Relaxed structures: In0.3125Ga0.6875As/AlAs0.75Sb0.25 on GaAs(001)

Each layer is strained to the substrate's lattice, and an alloy is one quasirandom cell.

A superlattice of the two layers (Al24As42Ga15In9Sb6), relaxed in r2SCAN:
96
Lattice="7.9917 0 0 0 7.9917 0 0 0 35.5175" pbc="T T T"
In 0.021 4.004 0.682
In 0.068 7.978 0.725
In 3.936 0.076 0.843
Ga 3.966 3.932 0.797
As 5.928 4.051 2.218
As 2.052 3.967 2.335
As 6.031 7.912 2.312
As 1.964 0.02 2.489
Ga 5.982 5.963 3.725
In 6.017 2.01 3.802
Ga 2.008 5.956 3.795
Ga 1.99 2.03 3.852
As 4.025 5.98 5.187
As 7.962 5.967 5.18
As 3.925 1.998 5.316
As 0.084 2.009 5.352
Ga 4.003 7.949 6.648
Ga 4.008 4.027 6.655
Ga 7.984 4.038 6.679
Ga 7.986 7.939 6.673
As 2.008 4.096 8.026
As 2.017 7.882 8.046
As 5.988 3.999 8.094
As 5.973 7.986 8.113
In 2.022 2.006 9.543
Ga 5.971 2.016 9.538
Ga 2.024 5.974 9.528
Ga 5.978 5.975 9.531
As 0.016 5.984 10.881
As 7.893 1.996 11.002
As 3.989 5.905 10.972
As 4.094 2.099 11.097
In 0.013 4.032 12.577
Ga 3.999 4.047 12.566
In 7.988 7.944 12.561
In 4.014 7.955 12.551
As 2.102 4.004 14.131
As 5.902 4.125 14.075
As 5.995 7.875 14.179
As 2.012 7.99 14.176
Ga 2.042 1.993 15.558
In 5.967 2.032 15.586
Ga 2.021 6.004 15.576
Ga 5.976 5.973 15.648
As 0.116 1.996 17.034
As 0.027 5.994 17.017
As 3.894 1.981 17.132
As 3.973 6.013 17.064
Al 0.111 3.985 18.405
Al 0.02 0.013 18.457
Al 3.882 4.013 18.46
Al 3.984 7.978 18.541
As 1.97 0.005 19.927
As 6.028 0.032 19.929
Sb 6.015 3.976 19.944
As 1.972 3.987 19.951
Al 1.91 5.999 21.313
Al 1.986 1.987 21.376
Al 6.118 6.102 21.426
Al 6 1.903 21.519
As 0.052 1.982 22.879
As 3.939 1.977 22.866
As 0.065 6.01 22.892
Sb 3.969 6.004 22.88
Al 0.111 0.005 24.318
Al 0.094 3.991 24.3
Al 3.875 0.098 24.406
Al 3.892 3.888 24.387
As 1.967 0.015 25.881
Sb 6.011 0.014 25.876
As 1.968 3.983 25.88
Sb 6.013 3.982 25.883
Al 1.974 1.983 27.314
Al 1.988 6.012 27.298
Al 6.009 1.994 27.532
Al 5.992 5.998 27.513
As 0.063 1.97 28.835
As 3.928 1.979 28.81
As 0.06 6.026 28.838
As 3.925 6.02 28.817
Al 0.112 3.983 30.186
Al 3.87 3.996 30.188
Al 0.027 0.021 30.309
Al 3.962 0.008 30.279
As 2.008 0.034 31.746
As 5.978 0.039 31.703
As 1.987 3.965 31.715
Sb 5.991 3.985 31.686
Al 1.931 5.984 33.073
Al 2.018 2.012 33.208
Al 6.062 6.099 33.182
Al 5.96 1.924 33.279
As 0.016 1.974 34.591
As 0.041 6.015 34.563
As 3.968 2.072 34.714
Sb 3.954 5.934 34.69
